Relaxed structures: Sc2FeAl4Ge2

Films of Sc2FeAl4Ge2 were cut with (001) or (101) faces. Each has the bulk's composition, and bare surfaces. Indices refer to the conventional cell of the ordered crystal (I4/mmm). The in-plane lattice was held at the bulk's, and all atoms relaxed.

Sc2FeAl4Ge2 (I4/mmm), relaxed in rev-vdW-DF2 (VASP):
{"group": "I4/mmm", "cell": {"a": 4.018, "c": 19.009}, "sites": [["Al", "8g", 0, 0.5, 0.0683], ["Fe", "2a", 0, 0, 0], ["Ge", "4e", 0, 0, 0.3281], ["Sc", "4e", 0, 0, 0.1829]]}

Sc2FeAl4Ge2 (I4/mmm), relaxed in TM (VASP):
{"group": "I4/mmm", "cell": {"a": 3.986, "c": 18.869}, "sites": [["Al", "8g", 0, 0.5, 0.0686], ["Fe", "2a", 0, 0, 0], ["Ge", "4e", 0, 0, 0.3292], ["Sc", "4e", 0, 0, 0.1834]]}

The (001) surface of Sc2FeAl4Ge2 (I4/mmm), 9.4 Å film, relaxed in r2SCAN (VASP):
9
Lattice="4.0204 0 0 0 4.0204 0 0 0 19.9414" pbc="T T F"
Ge 0 0 6.709
Sc 2.01 2.01 6.667
Al 2.01 0 8.705
Al 0 2.01 8.705
Fe 2.01 2.01 9.971
Al 2.01 0 11.237
Al 0 2.01 11.237
Ge 0 0 13.232
Sc 2.01 2.01 13.274

The (001) surface of Sc2FeAl4Ge2 (I4/mmm), 9.4 Å film, relaxed in PBEsol (Quantum ESPRESSO):
9
Lattice="3.9891 0 0 0 3.9891 0 0 0 19.9414" pbc="T T F"
Ge 0 0 6.686
Sc 1.995 1.995 6.663
Al 1.995 0 8.694
Al 0 1.995 8.694
Fe 1.995 1.995 9.971
Al 1.995 0 11.248
Al 0 1.995 11.248
Ge 0 0 13.255
Sc 1.995 1.995 13.278

The (001) surface of Sc2FeAl4Ge2 (I4/mmm), 9.4 Å film, relaxed in TM (VASP):
9
Lattice="3.9859 0 0 0 3.9859 0 0 0 19.9414" pbc="T T F"
Ge 0 0 6.647
Sc 1.993 1.993 6.656
Al 1.993 0 8.691
Al 0 1.993 8.691
Fe 1.993 1.993 9.971
Al 1.993 0 11.251
Al 0 1.993 11.251
Ge 0 0 13.294
Sc 1.993 1.993 13.285

The (101) surface of Sc2FeAl4Ge2 (I4/mmm), 7.8 Å film, relaxed in r2SCAN (VASP):
18
Lattice="4.0204 0 0 -2.0102 9.6461 0 0 0 20.2725" pbc="T T F"
Al 0 0.954 6.577
Ge 2.01 2.633 6.861
Sc 2.01 5.399 7.601
Al 0 7.579 7.708
Fe 2.01 8.802 8.118
Al 2.01 0.445 8.379
Sc 0 2.595 8.972
Ge 0 5.292 9.461
Al 2.01 7.178 9.89
Al 2.01 9.641 10.382
Ge 2.01 1.882 10.811
Sc 2.01 4.579 11.301
Al 0 6.728 11.894
Fe 2.01 8.017 12.155
Al 0 9.241 12.564
Sc 0 1.774 12.671
Ge 0 4.541 13.412
Al 2.01 6.22 13.696

The (101) surface of Sc2FeAl4Ge2 (I4/mmm), 7.8 Å film, relaxed in PBEsol (Quantum ESPRESSO):
18
Lattice="3.9891 0 0 -1.9946 9.6419 0 0 0 20.2725" pbc="T T F"
Al 0 0.949 6.579
Ge 1.995 2.642 6.886
Sc 1.995 5.354 7.645
Al 0 7.551 7.733
Fe 1.995 8.791 8.123
Al 1.995 0.451 8.394
Sc 0 2.599 8.984
Ge 0 5.273 9.471
Al 1.995 7.167 9.891
Al 0 0.003 10.381
Ge 1.995 1.897 10.802
Sc 1.995 4.572 11.288
Al 0 6.719 11.878
Fe 1.995 8.021 12.149
Al 0 9.261 12.539
Sc 0 1.817 12.627
Ge 0 4.528 13.387
Al 1.995 6.222 13.693

The (101) surface of Sc2FeAl4Ge2 (I4/mmm), 7.8 Å film, relaxed in rev-vdW-DF2 (VASP):
18
Lattice="4.0178 0 0 -2.0089 9.7144 0 0 0 20.2725" pbc="T T F"
Al 0 0.943 6.548
Ge 2.009 2.671 6.867
Sc 2.009 5.426 7.608
Al 0 7.622 7.656
Fe 2.009 8.863 8.114
Al 2.009 0.446 8.394
Sc 0 2.606 8.975
Ge 0 5.3 9.456
Al 2.009 7.227 9.882
Al 2.009 9.712 10.39
Ge 2.009 1.924 10.817
Sc 2.009 4.618 11.298
Al 0 6.778 11.878
Fe 2.009 8.076 12.158
Al 0 9.316 12.617
Sc 0 1.798 12.665
Ge 0 4.554 13.406
Al 2.009 6.282 13.725
